Relaxed crystal structures

RbBaAs (F-43m), relaxed in r2SCAN+rVV10:
{"group": "F-43m", "cell": {"a": 7.902}, "sites": [["Ba", "4a", 0, 0, 0], ["Rb", "4b", 0.5, 0.5, 0.5], ["As", "4c", 0.25, 0.25, 0.25]]}

CsBaAs (P63/mmc), relaxed in r2SCAN+rVV10:
{"group": "P6_3/mmc", "cell": {"a": 5.843, "c": 7.245}, "sites": [["Cs", "2a", 0, 0, 0], ["Ba", "2d", "1/3", "2/3", 0.75], ["As", "2c", "1/3", "2/3", 0.25]]}

RbBaAs (P-62m), relaxed in r2SCAN+rVV10:
{"group": "P-62m", "cell": {"a": 8.555, "c": 5.334}, "sites": [["Ba", "3f", 0.2684, 0, 0], ["Rb", "3g", 0.579, 0, 0.5], ["As", "1b", 0, 0, 0.5], ["As", "2c", "1/3", "2/3", 0]]}

Rb3Ba3SbAs2 (P-62m), relaxed in r2SCAN+rVV10:
{"group": "P-62m", "cell": {"a": 8.637, "c": 5.565}, "sites": [["Ba", "3f", 0.2759, 0, 0], ["Rb", "3g", 0.5685, 0, 0.5], ["Sb", "1b", 0, 0, 0.5], ["As", "2c", "1/3", "2/3", 0]]}

RbBaAs (P63/mmc), relaxed in r2SCAN+rVV10:
{"group": "P6_3/mmc", "cell": {"a": 5.742, "c": 7.14}, "sites": [["Rb", "2a", 0, 0, 0], ["Ba", "2d", "1/3", "2/3", 0.75], ["As", "2c", "1/3", "2/3", 0.25]]}

Ba3AsI3 (Pm-3m), relaxed in r2SCAN+rVV10:
{"group": "Pm-3m", "cell": {"a": 6.845}, "sites": [["As", "1a", 0, 0, 0], ["Ba", "3d", 0.5, 0, 0], ["I", "3c", 0, 0.5, 0.5]]}
